Relaxed structures: amorphous Y0.7In0.3O1.5 on 4H-SiC

The learned potential PET-MAD made the insulator by melting and quenching. DFT then relaxed each cell, the stacks only partly.

A periodic stack with two interfaces, and hydrogen caps where the channel is cut (C120H24In12O72Si120Y28), relaxed in r2SCAN:
376
Lattice="9.2284 5.328 0 -9.2284 5.328 0 0 0 47.3848" pbc="T T T"
Si -0.019 5.317 0.046
Si 1.54 2.652 0.057
C -0.021 1.77 0.602
C -4.599 4.405 0.602
C -1.561 4.436 0.628
C 4.599 4.425 0.572
C -6.162 7.065 0.637
C -3.094 7.105 0.584
C -0.003 7.104 0.612
C 3.07 7.093 0.632
C 6.159 7.094 0.62
C -1.532 9.761 0.602
C 1.529 9.767 0.623
C 1.518 4.424 0.659
Si -3.074 1.78 2.499
Si -0.007 1.775 2.494
Si -7.693 4.446 2.496
Si -4.611 4.435 2.491
Si -1.546 4.441 2.506
Si 1.536 4.442 2.522
Si 4.611 4.439 2.479
Si 7.694 4.443 2.492
Si -6.152 7.098 2.508
Si -3.08 7.108 2.487
Si 0 7.11 2.501
Si 3.076 7.107 2.502
C -1.538 0.888 3.142
C 1.538 0.888 3.142
C -6.152 3.552 3.142
C -3.076 3.552 3.142
C 0 3.552 3.142
C 3.076 3.552 3.142
C 6.152 3.552 3.142
C -4.614 6.216 3.142
C -1.538 6.216 3.142
C 1.538 6.216 3.142
C 4.614 6.216 3.142
C 0 8.88 3.142
Si -1.538 0.888 5.036
Si 1.538 0.888 5.036
Si -6.152 3.552 5.036
Si -3.076 3.552 5.036
Si 0 3.552 5.036
Si 3.076 3.552 5.036
Si 6.152 3.552 5.036
Si -4.614 6.216 5.036
Si -1.538 6.216 5.036
Si 1.538 6.216 5.036
Si 4.614 6.216 5.036
Si 0 8.88 5.036
C -3.076 1.776 5.666
C 0 1.776 5.666
C 3.076 1.776 5.666
C -7.69 4.44 5.666
C -4.614 4.44 5.666
C -1.538 4.44 5.666
C 1.538 4.44 5.666
C 4.614 4.44 5.666
C 7.69 4.44 5.666
C -3.076 7.104 5.666
C 0 7.104 5.666
C 3.076 7.104 5.666
Si -3.076 1.776 7.554
Si 0 1.776 7.554
Si 3.076 1.776 7.554
Si -7.69 4.44 7.554
Si -4.614 4.44 7.554
Si -1.538 4.44 7.554
Si 1.538 4.44 7.554
Si 4.614 4.44 7.554
Si 7.69 4.44 7.554
Si -3.076 7.104 7.554
Si 0 7.104 7.554
Si 3.076 7.104 7.554
C 0 0 8.178
C -4.614 2.664 8.178
C -1.538 2.664 8.178
C 1.538 2.664 8.178
C 4.614 2.664 8.178
C -6.152 5.328 8.178
C -3.076 5.328 8.178
C 0 5.328 8.178
C 3.076 5.328 8.178
C 6.152 5.328 8.178
C -1.538 7.992 8.178
C 1.538 7.992 8.178
Si 0 0 10.071
Si -4.614 2.664 10.071
Si -1.538 2.664 10.071
Si 1.538 2.664 10.071
Si 4.614 2.664 10.071
Si -6.152 5.328 10.071
Si -3.076 5.328 10.071
Si 0 5.328 10.071
Si 3.076 5.328 10.071
Si 6.152 5.328 10.071
Si -1.538 7.992 10.071
Si 1.538 7.992 10.071
C -3.076 1.776 10.702
C 0 1.776 10.702
C 3.076 1.776 10.702
C -7.69 4.44 10.702
C -4.614 4.44 10.702
C -1.538 4.44 10.702
C 1.538 4.44 10.702
C 4.614 4.44 10.702
C 7.69 4.44 10.702
C -3.076 7.104 10.702
C 0 7.104 10.702
C 3.076 7.104 10.702
H -3.076 1.776 11.772
H 0 1.776 11.772
H 3.076 1.776 11.772
H -7.69 4.44 11.772
H -4.614 4.44 11.772
H -1.538 4.44 11.772
H 1.538 4.44 11.772
H 4.614 4.44 11.772
H 7.69 4.44 11.772
H -3.076 7.104 11.772
H 0 7.104 11.772
H 3.076 7.104 11.772
H -3.076 1.776 15.632
H 0 1.776 15.632
H 3.076 1.776 15.632
H -7.69 4.44 15.632
H -4.614 4.44 15.632
H -1.538 4.44 15.632
H 1.538 4.44 15.632
H 4.614 4.44 15.632
H 7.69 4.44 15.632
H -3.076 7.104 15.632
H 0 7.104 15.632
H 3.076 7.104 15.632
C -3.076 1.776 16.702
C 0 1.776 16.702
C 3.076 1.776 16.702
C -7.69 4.44 16.702
C -4.614 4.44 16.702
C -1.538 4.44 16.702
C 1.538 4.44 16.702
C 4.614 4.44 16.702
C 7.69 4.44 16.702
C -3.076 7.104 16.702
C 0 7.104 16.702
C 3.076 7.104 16.702
Si 0 0 17.333
Si -4.614 2.664 17.333
Si -1.538 2.664 17.333
Si 1.538 2.664 17.333
Si 4.614 2.664 17.333
Si -6.152 5.328 17.333
Si -3.076 5.328 17.333
Si 0 5.328 17.333
Si 3.076 5.328 17.333
Si 6.152 5.328 17.333
Si -1.538 7.992 17.333
Si 1.538 7.992 17.333
C 0 0 19.227
C -4.614 2.664 19.227
C -1.538 2.664 19.227
C 1.538 2.664 19.227
C 4.614 2.664 19.227
C -6.152 5.328 19.227
C -3.076 5.328 19.227
C 0 5.328 19.227
C 3.076 5.328 19.227
C 6.152 5.328 19.227
C -1.538 7.992 19.227
C 1.538 7.992 19.227
Si -3.076 1.776 19.85
Si 0 1.776 19.85
Si 3.076 1.776 19.85
Si -7.69 4.44 19.85
Si -4.614 4.44 19.85
Si -1.538 4.44 19.85
Si 1.538 4.44 19.85
Si 4.614 4.44 19.85
Si 7.69 4.44 19.85
Si -3.076 7.104 19.85
Si 0 7.104 19.85
Si 3.076 7.104 19.85
C -3.076 1.776 21.738
C 0 1.776 21.738
C 3.076 1.776 21.738
C -7.69 4.44 21.738
C -4.614 4.44 21.738
C -1.538 4.44 21.738
C 1.538 4.44 21.738
C 4.614 4.44 21.738
C 7.69 4.44 21.738
C -3.076 7.104 21.738
C 0 7.104 21.738
C 3.076 7.104 21.738
Si -1.538 0.888 22.369
Si 1.538 0.888 22.369
Si -6.152 3.552 22.369
Si -3.076 3.552 22.369
Si 0 3.552 22.369
Si 3.076 3.552 22.369
Si 6.152 3.552 22.369
Si -4.614 6.216 22.369
Si -1.538 6.216 22.369
Si 1.538 6.216 22.369
Si 4.614 6.216 22.369
Si 0 8.88 22.369
C -1.538 0.888 24.262
C 1.538 0.888 24.262
C -6.152 3.552 24.262
C -3.076 3.552 24.262
C 0 3.552 24.262
C 3.076 3.552 24.262
C 6.152 3.552 24.262
C -4.614 6.216 24.262
C -1.538 6.216 24.262
C 1.538 6.216 24.262
C 4.614 6.216 24.262
C 0 8.88 24.262
Si -3.078 1.777 24.921
Si -0.006 1.778 24.899
Si 3.079 1.777 24.891
Si -7.686 4.45 24.907
Si -4.616 4.444 24.928
Si -1.536 4.442 24.918
Si 1.534 4.444 24.886
Si 4.619 4.446 24.896
Si 7.692 4.443 24.902
Si -3.071 7.1 24.885
Si 0.01 7.11 24.892
Si 3.074 7.108 24.921
C -3.052 7.094 26.748
C -0.014 1.78 26.784
C 3.091 1.791 26.768
C -4.614 4.447 26.836
C -1.526 4.447 26.822
C 1.526 4.442 26.754
C 4.631 4.446 26.772
C -7.673 4.478 26.787
C 0.037 7.124 26.766
C 3.071 7.104 26.827
C 6.148 7.1 26.832
C -1.525 9.766 26.786
Si -4.575 7.992 27.345
Si 0.007 0.01 27.43
Si -1.545 2.668 27.45
Si 1.537 2.669 27.355
Si 3.066 5.297 27.41
Si 0.021 5.37 27.409
Si -1.512 7.978 27.367
Si 1.551 8.057 27.448
Si 6.168 5.309 27.451
Si -6.144 5.372 27.473
Si -3.064 5.351 27.474
Si 4.602 7.997 27.473
O 1.516 2.664 28.987
O 3.022 5.144 29.018
O -1.462 7.888 28.99
O -4.466 7.959 28.971
O 0 0.047 29.067
O -1.561 2.644 29.122
O 6.239 5.224 29.102
O -3.046 5.358 29.091
O -6.196 5.502 29.112
O 0.069 5.466 29.061
O 4.58 7.963 29.119
O 1.525 8.236 29.08
Y 0.113 3.71 30.347
Y 3.16 2.722 30.404
Y 0.128 7.255 30.444
Y -2.937 8.613 30.403
Y -3.432 3.888 30.568
Y -7.64 4.971 30.57
Y 7.68 6.178 30.567
Y 3.797 6.382 30.553
O 4.51 4.389 31.234
O 0.336 1.432 31.449
O -0.985 9.218 31.438
O 5.794 7.037 31.505
O 2.085 7.376 31.577
O -1.556 3.858 31.657
O 1.792 3.927 31.699
O -6.251 6.374 31.949
O -3.401 7.74 32.417
O -0.419 6.452 32.498
O -4.181 4.244 32.716
Y 1.445 2.315 33.169
In 4.617 4.256 33.283
In -4.542 6.189 33.39
In -1.348 4.72 33.508
Y 1.59 6.504 33.508
Y -3.711 2.233 33.559
Y -1.409 8.198 33.581
O 3.775 6.15 33.743
O 3.537 2.701 34.134
O 6.402 4.943 34.169
O 0.582 4.212 34.347
O -2.455 6.249 34.45
O 0.757 8.375 34.39
O -1.931 2.909 34.552
O 1.262 1.253 35.182
O -4.876 5.795 35.731
Y -0.307 2.963 36.006
O -1.475 8.488 36.012
Y 0.571 9.88 36.014
In 3.1 2.132 36.111
In 6.448 4.755 36.23
Y -2.766 6.599 36.548
O -0.931 0.813 36.813
O 4.886 3.099 36.943
O -1.362 4.691 37.081
In -5.082 4.254 37.26
O 1.715 3.1 37.372
O -7.179 4.378 37.653
O 5.877 5.579 38.014
O -3.818 5.543 38.471
In 7.751 5.971 38.85
Y 4.428 4.248 38.867
Y -1.966 4.395 39.043
O -0.687 9.432 39.231
In 1.221 2.894 39.336
Y 1.495 9.504 39.782
O 0.46 1.108 39.977
O -2.308 2.302 40.035
O 3.733 6.154 39.969
O 0.009 4.364 40.191
O 2.833 3.597 40.315
O -3.684 8.451 40.436
O -5.462 4.176 40.511
O -2.089 6.14 40.455
O 0.869 7.724 40.826
Y -4.296 6.056 40.912
In 4.813 7.644 40.875
Y -1.399 8.372 41.008
Y 1.801 5.711 41.088
In -0.613 1.627 41.805
In 4.239 3.708 42.03
O 8.124 5.005 42.149
In -1.292 5.14 42.06
O 3.13 5.261 42.716
O -5.17 7.072 42.734
O -3.264 5.311 42.816
O -1.478 3.201 42.884
O 5.043 7.466 42.892
O 0.492 5.333 43.008
O 0.99 1.91 43.107
O -1.32 7.63 43.137
O 5.662 4.04 43.53
Y -3.271 7.135 44.249
Y -3.284 3.559 44.312
Y 7.712 4.553 44.304
Y 0.167 3.515 44.428
Y 4.432 5.857 44.393
Y -6.602 6.688 44.426
Y 0.313 6.962 44.521
O -0.01 0.012 45.673
O -1.57 2.802 45.684
O -6.088 5.171 45.742
O -3.076 5.364 45.685
O 6.211 5.371 45.731
O -4.795 7.807 45.688
O 4.667 7.804 45.72
O -1.53 7.986 45.694
O 1.572 8.038 45.746
O 1.569 2.645 45.807
O -0.056 5.287 45.789
O 2.896 5.33 45.752
Si 4.561 2.637 47.316
Si -1.554 2.675 47.334
Si -9.217 5.333 47.297
Si -3.085 5.332 47.333
Si 4.607 7.95 47.348
Si -6.143 5.275 47.351
Si 3.024 5.327 47.355
Si 6.16 5.333 47.363
Si -1.544 7.995 47.366
Si 1.56 8.014 47.355

A periodic stack with two interfaces, and hydrogen caps where the channel is cut (C120H24In12O72Si120Y28), relaxed in r2SCAN:
376
Lattice="9.2284 5.328 0 -9.2284 5.328 0 0 0 47.5272" pbc="T T T"
Si -3.029 5.276 0.001
Si 0.012 5.31 0.006
Si 1.59 8.012 0.007
C 0.043 1.742 0.58
C -4.585 4.414 0.627
C 1.558 4.422 0.619
C 4.638 4.435 0.59
C -7.645 4.451 0.616
C -6.131 7.113 0.614
C -3.074 7.074 0.598
C 0.029 7.094 0.615
C 3.098 7.089 0.647
C 6.168 7.074 0.629
C -1.497 9.739 0.588
C -1.507 4.399 0.651
Si -3.076 1.776 2.498
Si 0.01 1.773 2.478
Si 3.077 1.786 2.493
Si -4.61 4.437 2.502
Si -1.533 4.435 2.512
Si 1.541 4.439 2.496
Si 4.618 4.443 2.488
Si -7.684 4.45 2.498
Si -3.079 7.104 2.491
Si 0.005 7.108 2.498
Si 3.081 7.105 2.51
Si -1.528 9.769 2.483
C -1.538 0.888 3.142
C 1.538 0.888 3.142
C -6.152 3.552 3.142
C -3.076 3.552 3.142
C 0 3.552 3.142
C 3.076 3.552 3.142
C 6.152 3.552 3.142
C -4.614 6.216 3.142
C -1.538 6.216 3.142
C 1.538 6.216 3.142
C 4.614 6.216 3.142
C 0 8.88 3.142
Si -1.538 0.888 5.036
Si 1.538 0.888 5.036
Si -6.152 3.552 5.036
Si -3.076 3.552 5.036
Si 0 3.552 5.036
Si 3.076 3.552 5.036
Si 6.152 3.552 5.036
Si -4.614 6.216 5.036
Si -1.538 6.216 5.036
Si 1.538 6.216 5.036
Si 4.614 6.216 5.036
Si 0 8.88 5.036
C -3.076 1.776 5.666
C 0 1.776 5.666
C 3.076 1.776 5.666
C -7.69 4.44 5.666
C -4.614 4.44 5.666
C -1.538 4.44 5.666
C 1.538 4.44 5.666
C 4.614 4.44 5.666
C 7.69 4.44 5.666
C -3.076 7.104 5.666
C 0 7.104 5.666
C 3.076 7.104 5.666
Si -3.076 1.776 7.554
Si 0 1.776 7.554
Si 3.076 1.776 7.554
Si -7.69 4.44 7.554
Si -4.614 4.44 7.554
Si -1.538 4.44 7.554
Si 1.538 4.44 7.554
Si 4.614 4.44 7.554
Si 7.69 4.44 7.554
Si -3.076 7.104 7.554
Si 0 7.104 7.554
Si 3.076 7.104 7.554
C 0 0 8.178
C -4.614 2.664 8.178
C -1.538 2.664 8.178
C 1.538 2.664 8.178
C 4.614 2.664 8.178
C -6.152 5.328 8.178
C -3.076 5.328 8.178
C 0 5.328 8.178
C 3.076 5.328 8.178
C 6.152 5.328 8.178
C -1.538 7.992 8.178
C 1.538 7.992 8.178
Si 0 0 10.071
Si -4.614 2.664 10.071
Si -1.538 2.664 10.071
Si 1.538 2.664 10.071
Si 4.614 2.664 10.071
Si -6.152 5.328 10.071
Si -3.076 5.328 10.071
Si 0 5.328 10.071
Si 3.076 5.328 10.071
Si 6.152 5.328 10.071
Si -1.538 7.992 10.071
Si 1.538 7.992 10.071
C -3.076 1.776 10.702
C 0 1.776 10.702
C 3.076 1.776 10.702
C -7.69 4.44 10.702
C -4.614 4.44 10.702
C -1.538 4.44 10.702
C 1.538 4.44 10.702
C 4.614 4.44 10.702
C 7.69 4.44 10.702
C -3.076 7.104 10.702
C 0 7.104 10.702
C 3.076 7.104 10.702
H -3.076 1.776 11.772
H 0 1.776 11.772
H 3.076 1.776 11.772
H -7.69 4.44 11.772
H -4.614 4.44 11.772
H -1.538 4.44 11.772
H 1.538 4.44 11.772
H 4.614 4.44 11.772
H 7.69 4.44 11.772
H -3.076 7.104 11.772
H 0 7.104 11.772
H 3.076 7.104 11.772
H -3.076 1.776 15.632
H 0 1.776 15.632
H 3.076 1.776 15.632
H -7.69 4.44 15.632
H -4.614 4.44 15.632
H -1.538 4.44 15.632
H 1.538 4.44 15.632
H 4.614 4.44 15.632
H 7.69 4.44 15.632
H -3.076 7.104 15.632
H 0 7.104 15.632
H 3.076 7.104 15.632
C -3.076 1.776 16.702
C 0 1.776 16.702
C 3.076 1.776 16.702
C -7.69 4.44 16.702
C -4.614 4.44 16.702
C -1.538 4.44 16.702
C 1.538 4.44 16.702
C 4.614 4.44 16.702
C 7.69 4.44 16.702
C -3.076 7.104 16.702
C 0 7.104 16.702
C 3.076 7.104 16.702
Si 0 0 17.333
Si -4.614 2.664 17.333
Si -1.538 2.664 17.333
Si 1.538 2.664 17.333
Si 4.614 2.664 17.333
Si -6.152 5.328 17.333
Si -3.076 5.328 17.333
Si 0 5.328 17.333
Si 3.076 5.328 17.333
Si 6.152 5.328 17.333
Si -1.538 7.992 17.333
Si 1.538 7.992 17.333
C 0 0 19.227
C -4.614 2.664 19.227
C -1.538 2.664 19.227
C 1.538 2.664 19.227
C 4.614 2.664 19.227
C -6.152 5.328 19.227
C -3.076 5.328 19.227
C 0 5.328 19.227
C 3.076 5.328 19.227
C 6.152 5.328 19.227
C -1.538 7.992 19.227
C 1.538 7.992 19.227
Si -3.076 1.776 19.85
Si 0 1.776 19.85
Si 3.076 1.776 19.85
Si -7.69 4.44 19.85
Si -4.614 4.44 19.85
Si -1.538 4.44 19.85
Si 1.538 4.44 19.85
Si 4.614 4.44 19.85
Si 7.69 4.44 19.85
Si -3.076 7.104 19.85
Si 0 7.104 19.85
Si 3.076 7.104 19.85
C -3.076 1.776 21.738
C 0 1.776 21.738
C 3.076 1.776 21.738
C -7.69 4.44 21.738
C -4.614 4.44 21.738
C -1.538 4.44 21.738
C 1.538 4.44 21.738
C 4.614 4.44 21.738
C 7.69 4.44 21.738
C -3.076 7.104 21.738
C 0 7.104 21.738
C 3.076 7.104 21.738
Si -1.538 0.888 22.369
Si 1.538 0.888 22.369
Si -6.152 3.552 22.369
Si -3.076 3.552 22.369
Si 0 3.552 22.369
Si 3.076 3.552 22.369
Si 6.152 3.552 22.369
Si -4.614 6.216 22.369
Si -1.538 6.216 22.369
Si 1.538 6.216 22.369
Si 4.614 6.216 22.369
Si 0 8.88 22.369
C -1.538 0.888 24.262
C 1.538 0.888 24.262
C -6.152 3.552 24.262
C -3.076 3.552 24.262
C 0 3.552 24.262
C 3.076 3.552 24.262
C 6.152 3.552 24.262
C -4.614 6.216 24.262
C -1.538 6.216 24.262
C 1.538 6.216 24.262
C 4.614 6.216 24.262
C 0 8.88 24.262
Si -3.083 1.784 24.907
Si -0.007 1.788 24.89
Si 3.075 1.781 24.904
Si -4.611 4.449 24.913
Si -1.54 4.444 24.907
Si 4.611 4.44 24.913
Si 7.684 4.445 24.912
Si 1.534 4.451 24.902
Si -3.075 7.112 24.923
Si -0.009 7.111 24.91
Si 3.066 7.103 24.917
Si 1.535 9.768 24.894
C -0.032 1.811 26.764
C 3.051 1.78 26.796
C -1.55 4.445 26.79
C 4.595 4.426 26.788
C -4.619 4.463 26.805
C 1.508 4.46 26.782
C 7.665 4.468 26.804
C -3.083 7.12 26.815
C -0.047 7.119 26.791
C 3.026 7.094 26.795
C 6.11 7.125 26.79
C 1.509 9.77 26.761
Si -0.015 0.046 27.378
Si -1.588 2.682 27.432
Si 1.515 2.698 27.373
Si -6.188 5.321 27.391
Si -0.024 5.366 27.428
Si 6.102 5.361 27.434
Si 4.543 8.012 27.429
Si 4.595 2.665 27.478
Si 3.054 5.321 27.488
Si -3.054 5.357 27.476
Si -1.562 8.042 27.49
Si 1.481 8.005 27.459
O 0.02 0.174 28.995
O 1.479 2.719 29.033
O -6.234 5.277 29.035
O 4.428 8.031 29.03
O -1.647 2.696 29.092
O 3.078 5.15 29.076
O -2.933 5.419 29.104
O -0.073 5.383 29.071
O 6.037 5.415 29.056
O -4.648 7.905 29.108
O 1.346 8.024 29.055
O -1.546 8.126 29.131
In -0.052 3.614 30.149
In 1.591 1.012 30.234
Y -3.388 2.054 30.542
Y 4.571 4.395 30.485
Y -4.599 5.915 30.46
Y -0.942 9.746 30.634
Y -1.381 6.509 30.72
Y 2.617 8.289 30.738
O 3.925 6.423 31.333
O -4.712 3.917 31.379
O -8.068 4.763 31.509
O 6.515 5.35 31.454
O 0.081 2.06 31.633
O -3.239 6.826 31.796
O -6.175 6.899 31.751
O -0.463 4.778 31.887
O -0.694 8.079 32.014
O -2.913 2.504 32.85
O 4.382 4.167 32.928
O 2.285 7.883 32.974
In -1.026 3.193 33.11
Y 2.698 5.783 33.154
Y 1.421 0.962 33.26
In -4.928 3.333 33.389
In 5.901 5.652 33.411
Y -4.396 7.348 33.593
Y -0.576 8.565 34.144
O 7.72 5.181 34.184
O -4.928 5.145 34.325
O 4.348 6.72 34.379
O 2.751 2.065 34.72
O -0.109 2.462 34.772
O -8.173 4.877 34.904
O -2.555 7.656 34.851
O 1.93 5.375 35.14
Y -0.74 0.55 36.126
Y 1.548 3.42 36.064
Y -6.208 5.551 36.051
Y 3.608 6.366 36.404
O -0.799 8.989 36.634
O 5.726 5.984 36.797
O 1.269 1.252 37.062
Y -2.64 7.512 37.068
O 2.985 8.659 37.078
O -4.815 6.929 37.268
O 2.963 4.567 37.534
In 0.886 8.387 37.642
O -1.689 5.724 37.878
O 0.271 3.679 38.083
In 0.444 5.744 38.413
O -1.286 1.271 38.564
Y -1.896 3.627 38.691
Y 3.784 3.079 38.773
In 5.944 5.749 38.828
O 5.988 3.556 38.933
In 0.732 1.3 39.051
O -3.84 2.535 39.29
Y -5.685 3.742 39.26
O 1.217 9.765 39.303
O 2.245 2.142 40.135
O 4.347 4.893 40.387
O -4.907 5.367 40.375
O 0.862 6.206 40.532
O -1.84 4.331 40.654
O 2.921 8.072 41.079
In 2.841 5.994 41.283
Y 0.695 8.741 41.346
O -1.42 7.936 41.413
Y 5.768 3.431 41.553
In -0.952 5.875 41.72
In -6.281 6.237 41.717
Y -3.73 4.02 41.852
O -8.035 5.316 42.368
O 4.077 2.417 42.824
O -2.672 5.587 43.07
O 6.215 4.683 43.156
O -5.423 4.859 43.231
O 0.18 4.981 43.236
O -2.934 2.693 43.31
O 3.156 5.737 43.323
O 0.53 8.273 43.52
Y -7.308 4.491 44.439
Y 5.216 6.512 44.353
Y 3.065 3.641 44.491
Y -1.484 4.103 44.489
Y -4.246 6.179 44.514
Y 1.243 6.411 44.53
Y -1.409 9.462 44.544
O 1.657 2.728 45.799
O 4.573 2.693 45.812
O 0.127 10.503 45.785
O -1.518 2.529 45.903
O -2.944 5.175 45.904
O -0.023 5.281 45.913
O 6.286 5.264 45.854
O -5.968 5.431 45.893
O 3.048 5.357 45.868
O -1.583 7.866 45.86
O 4.604 7.895 45.874
O 1.679 8.074 45.918
Si 1.561 2.671 47.422
Si -9.178 5.308 47.434
Si -1.517 2.623 47.494
Si 4.628 2.672 47.47
Si 3.086 5.339 47.511
Si 6.2 5.319 47.486
Si -6.089 5.351 47.518
Si -1.525 7.948 47.479
Si 4.632 7.977 47.472
